Relaxed structures: C2/c Ta6S(10-1) on Im-3m Cs(110)

1 cell of Ta6S(10-1) on 3 of Cs(110), with [010] along [1-1-1]; the film is strained by +1.5% and +1.2% in the plane and −1.1% along its normal. The learned potential PET-MAD placed the film on the substrate, for up to three pairs of terminations. DFT then relaxed up to 6 Å on each side of the interface, with the rest of the substrate held and the rest of the film rigid, and the same atoms of each slab alone.

The interface (9 Cs, 8 S and 48 Ta atoms), relaxed in r2SCAN+rVV10:
65
Lattice="5.3352 0 0 0 15.0902 0 0 0 35.84" pbc="T T F"
Cs 0.001 -0.001 6.747
Cs 3.558 5.029 6.747
Cs 1.78 10.059 6.747
Cs 1.778 2.515 11.097
Cs 0 7.545 11.097
Cs 3.557 12.575 11.097
Cs 1.025 14.117 14.936
Cs 3.339 10.162 15.934
Cs 4.384 3.342 15.98
Ta 3.578 6.345 18.311
Ta 4.226 13.885 18.289
Ta 1.667 0.17 18.416
Ta 0.8 7.711 18.423
S 2.129 2.693 18.605
S 0.339 10.228 18.6
Ta 0.793 4.853 19.138
Ta 1.684 12.409 19.105
Ta 4.277 1.431 19.357
Ta 3.541 8.976 19.393
Ta 3.535 4.22 20.279
Ta 4.287 11.769 20.272
Ta 2.144 6.811 20.688
Ta 0.333 14.36 20.68
Ta 4.817 6.832 20.78
Ta 2.996 14.38 20.769
Ta 1.625 1.863 20.971
Ta 0.859 9.409 20.971
Ta 0.788 4.553 22.084
Ta 1.692 12.104 22.078
Ta 4.407 1.373 22.337
Ta 3.412 8.917 22.344
S 2.986 3.427 22.53
S 4.83 10.977 22.525
Ta 3.391 5.863 22.962
Ta 4.423 13.412 22.957
Ta 0.896 7.252 23.272
Ta 1.578 14.8 23.274
Ta 1.584 2.271 24.221
Ta 0.9 9.815 24.22
Ta 4.415 3.682 24.515
Ta 3.401 11.226 24.513
S 3.015 13.648 24.947
S 4.795 6.104 24.952
Ta 4.421 0.609 25.12
Ta 3.394 8.155 25.12
Ta 1.677 5.014 25.405
Ta 0.8 12.56 25.405
Ta 1.612 0.123 26.483
Ta 0.872 7.67 26.483
Ta 2.989 2.712 26.688
Ta 4.827 10.256 26.684
Ta 0.327 2.744 26.776
Ta 2.154 10.292 26.778
Ta 4.236 5.345 27.2
Ta 3.583 12.887 27.194
Ta 4.284 0.585 28.137
Ta 3.539 8.135 28.141
Ta 1.65 4.748 28.341
Ta 0.833 12.294 28.341
S 0.313 6.853 28.868
S 2.171 14.397 28.87
Ta 1.662 1.883 29.017
Ta 0.823 9.431 29.017
Ta 4.241 3.228 29.124
Ta 3.584 10.778 29.123

The strained slab of C2/c Ta6S(10-1) alone (8 S and 48 Ta atoms), relaxed in r2SCAN+rVV10:
56
Lattice="5.3352 0 0 0 15.0902 0 0 0 24" pbc="T T F"
Ta 3.571 6.337 6.558
Ta 4.254 13.882 6.559
Ta 1.703 0.205 6.69
Ta 0.788 7.75 6.69
S 2.162 2.735 6.867
S 0.327 10.28 6.868
Ta 0.795 4.875 7.392
Ta 1.696 12.42 7.393
Ta 4.293 1.48 7.614
Ta 3.532 9.023 7.614
Ta 3.533 4.274 8.551
Ta 4.293 11.819 8.551
Ta 2.145 6.857 8.938
Ta 0.345 14.402 8.937
Ta 4.816 6.871 9.026
Ta 3.009 14.417 9.027
Ta 1.647 1.888 9.226
Ta 0.844 9.433 9.227
Ta 0.792 4.594 10.333
Ta 1.699 12.14 10.334
Ta 4.412 1.42 10.59
Ta 3.414 8.964 10.59
S 2.988 3.467 10.792
S 4.839 11.012 10.792
Ta 3.396 5.904 11.216
Ta 4.429 13.45 11.215
Ta 0.902 7.29 11.529
Ta 1.584 14.839 11.53
Ta 1.59 2.309 12.477
Ta 0.906 9.854 12.476
Ta 4.421 3.72 12.772
Ta 3.407 11.264 12.77
S 4.801 6.143 13.208
S 3.021 13.687 13.203
Ta 4.427 0.647 13.376
Ta 3.4 8.193 13.376
Ta 1.683 5.053 13.661
Ta 0.806 12.599 13.662
Ta 1.618 0.162 14.74
Ta 0.878 7.709 14.739
Ta 2.995 2.75 14.944
Ta 4.833 10.294 14.94
Ta 0.333 2.783 15.032
Ta 2.16 10.33 15.034
Ta 4.242 5.384 15.457
Ta 3.589 12.926 15.45
Ta 4.29 0.624 16.393
Ta 3.545 8.173 16.397
Ta 1.656 4.786 16.598
Ta 0.839 12.332 16.597
S 0.319 6.892 17.124
S 2.177 14.435 17.127
Ta 1.668 1.921 17.273
Ta 0.829 9.47 17.273
Ta 4.247 3.266 17.38
Ta 3.59 10.817 17.379
